Relaxed structures from a DFT study of interstitial O in amorphous Ga-Zn oxide (Ga:Zn = 2:1)

They can include metastable forms and reference structures, such as a clean host or a free molecule. Learned potentials proposed many of the starting structures, and made any amorphous part.

A periodic cell (Ga48O97Zn24, charge -2), relaxed in HSE06:
169
Lattice="12.7882 0 0 0 12.7882 0 0 0 12.7882" pbc="T T T"
O 9.097 6.266 0.042
O 8.504 10.505 0.011
Ga 2.397 7.646 0.141
O 12.573 1.583 0.25
Ga 5.556 3.429 0.187
O 6.051 5.283 0.291
Zn 5.232 9.02 0.43
O 1.294 6.23 0.456
Zn 7.31 6.893 0.485
O 3.904 0.607 0.648
O 7.03 2.352 0.593
O 11.191 11.979 0.564
Ga 0.075 12.715 0.96
O 4.112 7.527 1.087
O 1.539 8.972 1.219
Ga 4.363 11.695 1.223
O 8.084 0.053 1.334
Ga 12.101 3.137 1.318
Zn 2.071 4.639 1.282
Zn 12.462 8.167 1.447
O 10.861 9.308 1.399
O 5.862 10.642 1.42
Ga 7.615 11.048 1.529
Zn 10.042 0.325 1.626
Ga 9.715 5.804 1.681
O 10.584 2.108 2.014
O 4.926 3.23 1.955
O 10.976 4.552 2.026
Ga 7.101 1.385 2.179
Ga 4.106 1.601 2.198
O 0.948 3.371 2.191
O 7.47 7.803 2.248
Zn 6.426 4.555 2.446
O 8.335 4.701 2.356
Zn 9.278 8.802 2.426
O 3.234 11.326 2.604
O 5.566 0.502 2.651
Ga 4.035 6.858 2.818
Zn 2.393 9.512 2.844
O 0.4 12.636 2.77
Ga 9.569 3.372 2.867
O 2.627 5.71 2.871
O 9.986 7.078 2.974
O 8.36 10.399 3.078
O 5.532 5.972 3.328
O 0.121 7.444 3.329
O 2.893 1.226 3.478
O 7.991 2.316 3.467
O 10.29 12.449 3.48
O 3.766 8.469 3.68
Ga 1.995 12.206 3.699
Ga 6.905 7.13 3.841
Ga 1.308 6.207 4.038
Ga 11.92 0.102 4.123
Zn 1 3.143 4.096
O 1.339 10.439 4.136
Ga 11.297 7.391 4.201
Ga 8.955 11.56 4.379
Zn 5.626 12.451 4.378
O 12.338 1.829 4.575
O 7.542 12.743 4.618
O 11.028 9.175 4.667
O 9.826 3.604 4.758
O 0.275 4.87 4.771
O 7.685 5.961 5.067
Ga 12.662 10.038 5.088
Ga 8.252 1.555 5.158
Ga 4.592 9.068 5.189
O 5.209 10.817 5.239
Ga 3.133 1.536 5.344
O 6.032 7.933 5.285
Ga 9.307 5.273 5.428
O 1.952 0.098 5.513
O 2.44 3.177 5.544
O 10.888 6.194 5.518
O 2.364 6.617 5.485
O 4.901 1.111 5.609
O 12.218 11.795 5.61
Ga 11.044 2.446 5.666
O 9.839 1.093 5.979
O 9.345 11.124 6.089
Zn 2.928 4.932 6.251
Zn 6.183 6.265 6.439
O 0.208 8.858 6.449
Zn 10.182 9.415 6.432
Ga 12.392 5.099 6.484
O 7.433 2.41 6.628
Zn 1.958 7.837 6.846
O 3.578 9.108 6.763
O 11.71 3.405 7.028
Ga 5.516 11.159 7.016
Ga 0.793 12.738 7.018
Ga 5.948 1.362 7.098
O 4.747 5.09 7.054
Ga 10.374 12.29 7.228
O 9.051 4.996 7.265
O 9.233 8.008 7.346
O 11.925 0.692 7.557
O 1.175 4.994 7.581
O 6.625 12.492 7.551
O 3.894 11.737 7.739
O 6.234 9.665 7.761
Ga 8.423 3.409 7.937
O 1.98 1.236 8.005
O 11.646 6.085 7.957
O 11.034 10.553 7.961
O 1.135 11.163 7.974
Ga 7.687 8.612 8.148
Ga 12.731 9.622 8.132
Ga 2.784 10.251 8.131
Ga 9.878 6.446 8.206
Zn 1.736 3.188 8.283
O 6.584 7.115 8.255
Zn 4.867 8.329 8.357
O 4.851 1.76 8.49
O 1.59 8.737 8.62
Ga 3.516 0.489 8.732
Ga 11.697 2.244 8.659
O 3.492 6.976 8.67
O 9.798 2.519 8.811
Ga 4.296 5.335 8.826
O 9.328 12.475 8.793
O 7.197 3.814 9.174
Ga 12.743 5.381 9.259
Zn 7.42 11.852 9.263
O 3.152 4.007 9.395
O 11.683 8.643 9.386
O 0.097 3.5 9.525
O 8.409 9.784 9.451
Zn 7.177 5.723 9.646
O 3.851 9.646 9.6
Ga 10.298 9.865 9.677
O 8.944 6.521 9.794
Ga 9.167 1.155 9.876
Zn 6.082 2.415 9.903
Ga 2.435 7.733 10.02
O 7.334 0.95 10.277
O 12 1.295 10.285
O 5.375 5.485 10.339
O 1.026 6.392 10.383
O 3.665 12.5 10.403
O 11.356 5.677 10.662
Ga 4.584 10.899 10.738
O 6.424 10.89 10.739
Zn 12.588 8.246 10.962
O 11.01 10.869 11.045
Ga 3.293 3.406 11.1
O 1.997 2.161 11.277
Ga 0.158 2.486 11.346
Ga 7.751 9.536 11.332
O 4.964 2.668 11.433
Ga 10.058 6.864 11.359
O 9.631 8.719 11.388
O 1.564 8.787 11.423
Zn 11.217 12.755 11.434
O 3.569 7.306 11.482
O 9.616 1.05 11.628
Zn 2.665 0.479 11.917
Ga 12.746 5.778 12.01
Ga 4.656 5.95 11.994
O 6.614 8.268 12.066
Zn 7.817 1.03 12.223
O 12.624 3.985 12.428
O 11.793 7.348 12.514
Zn 1.892 10.31 12.53
O 3.934 10.526 12.493
O 3.486 4.535 12.558
O 1.311 12.056 12.607
Ga 10.387 10.197 12.683
